Relaxed structures from a DFT study of MoH(NH2)Cp2 adsorbed on Mo/N-terminated β-Mo2N(001)

They can include metastable forms and reference structures, such as a clean host or a free molecule. Learned potentials proposed many of the starting structures, and made any amorphous part.

A slab (C10H13Mo109N55), relaxed in rev-vdW-DF2 with the first 108 atoms held:
187
Lattice="12.7318 0 0 0 12.7318 0 0 0 27.5" pbc="T T F"
Mo 2.132 0 6
Mo 6.376 0 6
Mo 10.62 0 6
Mo 2.132 4.244 6
Mo 6.376 4.244 6
Mo 10.62 4.244 6
Mo 2.132 8.488 6
Mo 6.376 8.488 6
Mo 10.62 8.488 6
N 0.01 0 6.094
N 4.254 0 6.094
N 8.498 0 6.094
N 0.01 4.244 6.094
N 4.254 4.244 6.094
N 8.498 4.244 6.094
N 0.01 8.488 6.094
N 4.254 8.488 6.094
N 8.498 8.488 6.094
Mo 0.01 2.122 6.189
Mo 4.254 2.122 6.189
Mo 8.498 2.122 6.189
Mo 0.01 6.366 6.189
Mo 4.254 6.366 6.189
Mo 8.498 6.366 6.189
Mo 0.01 10.61 6.189
Mo 4.254 10.61 6.189
Mo 8.498 10.61 6.189
Mo 2.132 2.122 7.997
Mo 6.376 2.122 7.997
Mo 10.62 2.122 7.997
Mo 2.132 6.366 7.997
Mo 6.376 6.366 7.997
Mo 10.62 6.366 7.997
Mo 2.132 10.61 7.997
Mo 6.376 10.61 7.997
Mo 10.62 10.61 7.997
N 2.132 0 8.091
N 6.376 0 8.091
N 10.62 0 8.091
N 2.132 4.244 8.091
N 6.376 4.244 8.091
N 10.62 4.244 8.091
N 2.132 8.488 8.091
N 6.376 8.488 8.091
N 10.62 8.488 8.091
Mo 0.01 0 8.185
Mo 4.254 0 8.185
Mo 8.498 0 8.185
Mo 0.01 4.244 8.185
Mo 4.254 4.244 8.185
Mo 8.498 4.244 8.185
Mo 0.01 8.488 8.185
Mo 4.254 8.488 8.185
Mo 8.498 8.488 8.185
Mo 0.01 2.122 9.993
Mo 4.254 2.122 9.993
Mo 8.498 2.122 9.993
Mo 0.01 6.366 9.993
Mo 4.254 6.366 9.993
Mo 8.498 6.366 9.993
Mo 0.01 10.61 9.993
Mo 4.254 10.61 9.993
Mo 8.498 10.61 9.993
N 2.132 2.122 10.088
N 6.376 2.122 10.088
N 10.62 2.122 10.088
N 2.132 6.366 10.088
N 6.376 6.366 10.088
N 10.62 6.366 10.088
N 2.132 10.61 10.088
N 6.376 10.61 10.088
N 10.62 10.61 10.088
Mo 2.132 0 10.182
Mo 6.376 0 10.182
Mo 10.62 0 10.182
Mo 2.132 4.244 10.182
Mo 6.376 4.244 10.182
Mo 10.62 4.244 10.182
Mo 2.132 8.488 10.182
Mo 6.376 8.488 10.182
Mo 10.62 8.488 10.182
Mo 0.01 0 11.99
Mo 4.254 0 11.99
Mo 8.498 0 11.99
Mo 0.01 4.244 11.99
Mo 4.254 4.244 11.99
Mo 8.498 4.244 11.99
Mo 0.01 8.488 11.99
Mo 4.254 8.488 11.99
Mo 8.498 8.488 11.99
N 0.01 2.122 12.084
N 4.254 2.122 12.084
N 8.498 2.122 12.084
N 0.01 6.366 12.084
N 4.254 6.366 12.084
N 8.498 6.366 12.084
N 0.01 10.61 12.084
N 4.254 10.61 12.084
N 8.498 10.61 12.084
Mo 2.132 2.122 12.178
Mo 6.376 2.122 12.178
Mo 10.62 2.122 12.178
Mo 2.132 6.366 12.178
Mo 6.376 6.366 12.178
Mo 10.62 6.366 12.178
Mo 2.132 10.61 12.178
Mo 6.376 10.61 12.178
Mo 10.62 10.61 12.178
N 0.017 0.004 14.047
N 4.256 0.015 14.03
N 4.259 8.498 14.016
N 8.499 12.723 14.046
Mo 6.346 0.017 14.129
N 0.01 4.24 14.05
Mo 2.135 4.237 14.14
Mo 6.377 4.248 14.139
N 8.498 4.245 14.052
N 4.255 4.251 14.051
Mo 10.621 4.26 14.144
N 0.022 8.483 14.053
Mo 2.158 8.487 14.12
Mo 6.352 8.488 14.132
N 8.502 8.492 14.054
Mo 2.137 12.718 14.125
Mo 10.643 8.496 14.171
Mo 8.497 10.615 14.238
Mo 12.706 10.62 14.236
Mo 10.648 12.728 14.152
Mo 0.024 2.11 14.258
Mo 4.23 2.114 14.263
Mo 8.49 2.125 14.252
Mo 0.037 6.366 14.251
Mo 4.249 6.367 14.268
Mo 8.496 6.373 14.256
Mo 4.262 10.597 14.253
Mo 8.47 0.051 16.032
Mo 2.135 2.113 15.971
Mo 6.381 2.143 15.968
Mo 10.605 2.159 15.953
Mo 0.025 4.245 16.041
Mo 4.241 4.23 16.042
Mo 8.505 4.25 16.049
Mo 2.123 6.349 15.961
Mo 6.388 6.348 15.964
Mo 10.629 6.362 15.972
Mo 8.527 8.468 16.047
Mo 10.656 10.622 15.995
Mo 4.3 8.555 16.131
Mo 12.723 8.558 16.082
Mo 2.087 10.61 16.127
Mo 6.316 10.602 16.072
Mo 4.264 12.637 16.094
Mo 12.657 12.614 16.144
N 2.1 0.046 16.207
N 2.157 8.413 16.211
N 6.382 0.057 16.263
N 10.538 0.071 16.276
N 2.133 4.227 16.318
N 6.374 4.243 16.304
N 10.63 4.263 16.31
N 6.439 8.423 16.27
N 10.611 8.477 16.322
C 0.383 10.012 17.838
C 12.063 11.05 17.833
H 3.94 12.16 17.915
H 10.993 10.767 18.084
N 4.264 8.539 18.243
H 0.134 8.968 18.206
Mo 4.803 10.617 18.17
C 1.571 10.633 18.451
C 12.611 12.239 18.491
H 3.357 8.259 18.633
H 7.828 11.138 18.555
H 4.976 7.951 18.685
H 12.031 0.35 18.866
C 1.204 11.947 18.859
H 6.141 0.49 18.958
H 2.342 10.07 18.982
C 6.892 11.119 19.111
C 6.024 12.219 19.361
H 1.873 12.642 19.366
H 6.782 8.987 19.774
C 6.351 9.987 19.786
C 4.958 11.772 20.208
C 5.163 10.395 20.474
H 4.138 12.384 20.574
H 4.519 9.757 21.074

A slab (C10H13Mo109N55), relaxed in rev-vdW-DF2 with the first 108 atoms held:
187
Lattice="12.7318 0 0 0 12.7318 0 0 0 27.5" pbc="T T F"
Mo 2.132 0 6
Mo 6.376 0 6
Mo 10.62 0 6
Mo 2.132 4.244 6
Mo 6.376 4.244 6
Mo 10.62 4.244 6
Mo 2.132 8.488 6
Mo 6.376 8.488 6
Mo 10.62 8.488 6
N 0.01 0 6.094
N 4.254 0 6.094
N 8.498 0 6.094
N 0.01 4.244 6.094
N 4.254 4.244 6.094
N 8.498 4.244 6.094
N 0.01 8.488 6.094
N 4.254 8.488 6.094
N 8.498 8.488 6.094
Mo 0.01 2.122 6.189
Mo 4.254 2.122 6.189
Mo 8.498 2.122 6.189
Mo 0.01 6.366 6.189
Mo 4.254 6.366 6.189
Mo 8.498 6.366 6.189
Mo 0.01 10.61 6.189
Mo 4.254 10.61 6.189
Mo 8.498 10.61 6.189
Mo 2.132 2.122 7.997
Mo 6.376 2.122 7.997
Mo 10.62 2.122 7.997
Mo 2.132 6.366 7.997
Mo 6.376 6.366 7.997
Mo 10.62 6.366 7.997
Mo 2.132 10.61 7.997
Mo 6.376 10.61 7.997
Mo 10.62 10.61 7.997
N 2.132 0 8.091
N 6.376 0 8.091
N 10.62 0 8.091
N 2.132 4.244 8.091
N 6.376 4.244 8.091
N 10.62 4.244 8.091
N 2.132 8.488 8.091
N 6.376 8.488 8.091
N 10.62 8.488 8.091
Mo 0.01 0 8.185
Mo 4.254 0 8.185
Mo 8.498 0 8.185
Mo 0.01 4.244 8.185
Mo 4.254 4.244 8.185
Mo 8.498 4.244 8.185
Mo 0.01 8.488 8.185
Mo 4.254 8.488 8.185
Mo 8.498 8.488 8.185
Mo 0.01 2.122 9.993
Mo 4.254 2.122 9.993
Mo 8.498 2.122 9.993
Mo 0.01 6.366 9.993
Mo 4.254 6.366 9.993
Mo 8.498 6.366 9.993
Mo 0.01 10.61 9.993
Mo 4.254 10.61 9.993
Mo 8.498 10.61 9.993
N 2.132 2.122 10.088
N 6.376 2.122 10.088
N 10.62 2.122 10.088
N 2.132 6.366 10.088
N 6.376 6.366 10.088
N 10.62 6.366 10.088
N 2.132 10.61 10.088
N 6.376 10.61 10.088
N 10.62 10.61 10.088
Mo 2.132 0 10.182
Mo 6.376 0 10.182
Mo 10.62 0 10.182
Mo 2.132 4.244 10.182
Mo 6.376 4.244 10.182
Mo 10.62 4.244 10.182
Mo 2.132 8.488 10.182
Mo 6.376 8.488 10.182
Mo 10.62 8.488 10.182
Mo 0.01 0 11.99
Mo 4.254 0 11.99
Mo 8.498 0 11.99
Mo 0.01 4.244 11.99
Mo 4.254 4.244 11.99
Mo 8.498 4.244 11.99
Mo 0.01 8.488 11.99
Mo 4.254 8.488 11.99
Mo 8.498 8.488 11.99
N 0.01 2.122 12.084
N 4.254 2.122 12.084
N 8.498 2.122 12.084
N 0.01 6.366 12.084
N 4.254 6.366 12.084
N 8.498 6.366 12.084
N 0.01 10.61 12.084
N 4.254 10.61 12.084
N 8.498 10.61 12.084
Mo 2.132 2.122 12.178
Mo 6.376 2.122 12.178
Mo 10.62 2.122 12.178
Mo 2.132 6.366 12.178
Mo 6.376 6.366 12.178
Mo 10.62 6.366 12.178
Mo 2.132 10.61 12.178
Mo 6.376 10.61 12.178
Mo 10.62 10.61 12.178
N 0.007 4.248 14.05
N 4.256 4.244 14.05
N 8.498 4.242 14.05
N 4.25 8.486 14.048
N 8.496 12.72 14.038
N 0.008 0.004 14.06
N 4.254 0.008 14.052
Mo 6.381 0.002 14.126
Mo 6.395 4.231 14.118
Mo 10.602 4.252 14.122
N 0.002 8.49 14.054
Mo 2.131 8.475 14.146
Mo 6.387 8.502 14.112
N 8.497 8.493 14.05
Mo 2.13 0.023 14.152
Mo 10.605 0.003 14.154
Mo 8.508 2.122 14.233
Mo 2.137 4.247 14.15
Mo 4.211 6.363 14.246
Mo 8.487 6.366 14.237
Mo 10.6 8.522 14.156
Mo 8.496 10.608 14.242
Mo 0.045 2.124 14.251
Mo 4.237 2.118 14.257
Mo 0.047 6.37 14.253
Mo 4.288 10.608 14.257
Mo 12.695 10.617 14.263
Mo 2.138 2.113 15.97
Mo 10.554 2.153 16.001
Mo 0.096 4.22 16.043
Mo 4.22 4.245 16.041
Mo 6.442 6.344 15.993
Mo 2.129 6.373 15.97
Mo 10.624 6.368 16.025
Mo 0.032 8.518 16.05
Mo 4.232 8.499 16.044
Mo 2.129 10.612 15.957
Mo 6.33 10.595 15.96
Mo 10.627 10.623 15.986
Mo 4.207 12.692 16.048
Mo 8.488 0.094 16.071
Mo 6.465 2.115 16.064
Mo 8.5 8.39 16.102
Mo 0.016 12.729 16.058
N 6.345 4.23 16.195
Mo 8.542 4.209 16.155
N 10.716 4.27 16.2
N 6.354 8.495 16.234
N 6.329 12.674 16.242
N 2.113 0 16.334
N 10.631 0.008 16.295
N 2.132 8.49 16.323
N 10.649 8.538 16.297
N 2.158 4.243 16.357
C 8.084 1.567 17.819
C 9.048 2.691 17.83
H 6.724 6.012 17.797
H 10.111 2.491 18.148
N 10.6 6.169 18.134
H 8.416 0.545 18.188
Mo 8.455 6.453 18.217
H 8.043 9.591 18.316
C 6.845 2.069 18.429
H 10.98 5.261 18.424
C 8.359 3.869 18.469
H 11.151 6.887 18.609
H 6.012 1.444 18.755
C 7.052 3.385 18.845
H 5.923 7.991 18.874
C 8.061 8.653 18.883
H 8.905 4.515 19.197
C 6.932 7.862 19.257
H 6.311 3.992 19.362
H 10.194 8.542 19.516
C 9.188 8.135 19.585
C 7.353 6.849 20.17
C 8.765 7.018 20.38
H 6.71 6.119 20.654
H 9.388 6.436 21.055

A slab (C10H13Mo109N55), relaxed in rev-vdW-DF2 with the first 108 atoms held:
187
Lattice="12.7318 0 0 0 12.7318 0 0 0 27.5" pbc="T T F"
Mo 2.132 0 6
Mo 6.376 0 6
Mo 10.62 0 6
Mo 2.132 4.244 6
Mo 6.376 4.244 6
Mo 10.62 4.244 6
Mo 2.132 8.488 6
Mo 6.376 8.488 6
Mo 10.62 8.488 6
N 0.01 0 6.094
N 4.254 0 6.094
N 8.498 0 6.094
N 0.01 4.244 6.094
N 4.254 4.244 6.094
N 8.498 4.244 6.094
N 0.01 8.488 6.094
N 4.254 8.488 6.094
N 8.498 8.488 6.094
Mo 0.01 2.122 6.189
Mo 4.254 2.122 6.189
Mo 8.498 2.122 6.189
Mo 0.01 6.366 6.189
Mo 4.254 6.366 6.189
Mo 8.498 6.366 6.189
Mo 0.01 10.61 6.189
Mo 4.254 10.61 6.189
Mo 8.498 10.61 6.189
Mo 2.132 2.122 7.997
Mo 6.376 2.122 7.997
Mo 10.62 2.122 7.997
Mo 2.132 6.366 7.997
Mo 6.376 6.366 7.997
Mo 10.62 6.366 7.997
Mo 2.132 10.61 7.997
Mo 6.376 10.61 7.997
Mo 10.62 10.61 7.997
N 2.132 0 8.091
N 6.376 0 8.091
N 10.62 0 8.091
N 2.132 4.244 8.091
N 6.376 4.244 8.091
N 10.62 4.244 8.091
N 2.132 8.488 8.091
N 6.376 8.488 8.091
N 10.62 8.488 8.091
Mo 0.01 0 8.185
Mo 4.254 0 8.185
Mo 8.498 0 8.185
Mo 0.01 4.244 8.185
Mo 4.254 4.244 8.185
Mo 8.498 4.244 8.185
Mo 0.01 8.488 8.185
Mo 4.254 8.488 8.185
Mo 8.498 8.488 8.185
Mo 0.01 2.122 9.993
Mo 4.254 2.122 9.993
Mo 8.498 2.122 9.993
Mo 0.01 6.366 9.993
Mo 4.254 6.366 9.993
Mo 8.498 6.366 9.993
Mo 0.01 10.61 9.993
Mo 4.254 10.61 9.993
Mo 8.498 10.61 9.993
N 2.132 2.122 10.088
N 6.376 2.122 10.088
N 10.62 2.122 10.088
N 2.132 6.366 10.088
N 6.376 6.366 10.088
N 10.62 6.366 10.088
N 2.132 10.61 10.088
N 6.376 10.61 10.088
N 10.62 10.61 10.088
Mo 2.132 0 10.182
Mo 6.376 0 10.182
Mo 10.62 0 10.182
Mo 2.132 4.244 10.182
Mo 6.376 4.244 10.182
Mo 10.62 4.244 10.182
Mo 2.132 8.488 10.182
Mo 6.376 8.488 10.182
Mo 10.62 8.488 10.182
Mo 0.01 0 11.99
Mo 4.254 0 11.99
Mo 8.498 0 11.99
Mo 0.01 4.244 11.99
Mo 4.254 4.244 11.99
Mo 8.498 4.244 11.99
Mo 0.01 8.488 11.99
Mo 4.254 8.488 11.99
Mo 8.498 8.488 11.99
N 0.01 2.122 12.084
N 4.254 2.122 12.084
N 8.498 2.122 12.084
N 0.01 6.366 12.084
N 4.254 6.366 12.084
N 8.498 6.366 12.084
N 0.01 10.61 12.084
N 4.254 10.61 12.084
N 8.498 10.61 12.084
Mo 2.132 2.122 12.178
Mo 6.376 2.122 12.178
Mo 10.62 2.122 12.178
Mo 2.132 6.366 12.178
Mo 6.376 6.366 12.178
Mo 10.62 6.366 12.178
Mo 2.132 10.61 12.178
Mo 6.376 10.61 12.178
Mo 10.62 10.61 12.178
N 4.251 4.231 14.028
N 8.501 4.256 14.036
N 4.247 8.476 14.032
Mo 6.363 8.518 14.024
N 8.493 8.49 14.045
Mo 2.13 0 14.142
Mo 6.374 0.008 14.133
N 8.496 0.011 14.052
N 0.013 4.252 14.055
Mo 6.373 4.256 14.063
N 0.013 8.482 14.069
N 0.01 12.729 14.057
N 4.252 12.723 14.051
Mo 10.62 12.728 14.145
Mo 2.16 4.266 14.165
Mo 10.604 4.261 14.16
Mo 0.02 6.365 14.247
Mo 8.591 6.353 14.25
Mo 2.163 8.467 14.2
Mo 10.6 8.485 14.172
Mo 8.487 10.613 14.248
Mo 0.018 2.12 14.261
Mo 4.255 2.125 14.255
Mo 8.493 2.138 14.264
Mo 4.214 6.371 14.252
Mo 0.005 10.602 14.264
Mo 4.255 10.604 14.258
Mo 6.355 2.115 15.945
Mo 6.375 10.622 15.929
Mo 4.261 0.004 16.042
Mo 8.483 0.001 16.044
Mo 2.131 2.112 15.967
Mo 10.632 2.099 15.971
Mo 0.025 4.198 16.045
Mo 10.521 6.359 16.044
Mo 2.12 10.623 15.973
Mo 10.612 10.618 15.982
N 6.386 4.187 16.121
Mo 8.526 4.209 16.103
Mo 4.242 4.316 16.102
Mo 2.24 6.368 16.056
Mo 6.408 6.365 16.064
Mo 4.212 8.448 16.139
Mo 8.523 8.439 16.074
Mo 0.004 8.508 16.06
N 6.363 8.555 16.094
Mo 0.014 12.728 16.056
N 2.136 0.001 16.309
N 6.374 0.009 16.305
N 2.119 4.213 16.308
N 10.671 4.202 16.282
N 10.648 8.515 16.32
N 10.611 12.726 16.304
N 2.084 8.523 16.365
H 4.793 4.601 17.908
C 8.063 7.1 17.886
C 9.349 6.369 18.081
C 6.914 6.177 18.211
N 4.617 8.476 18.212
Mo 4.317 6.305 18.273
H 7.993 8.158 18.261
H 1.158 5.985 18.419
H 5.565 8.814 18.413
C 7.585 4.89 18.51
C 8.962 5.013 18.47
H 10.143 6.878 18.649
H 7.042 3.998 18.825
H 9.663 4.236 18.777
H 3.981 9.012 18.804
H 2.704 3.815 18.909
C 2.099 5.968 18.976
H 6.213 6.521 19.053
C 2.873 4.814 19.301
H 2.289 8.084 19.642
C 2.666 7.064 19.686
C 3.912 5.189 20.21
C 3.785 6.597 20.452
H 4.639 4.517 20.659
H 4.397 7.192 21.125
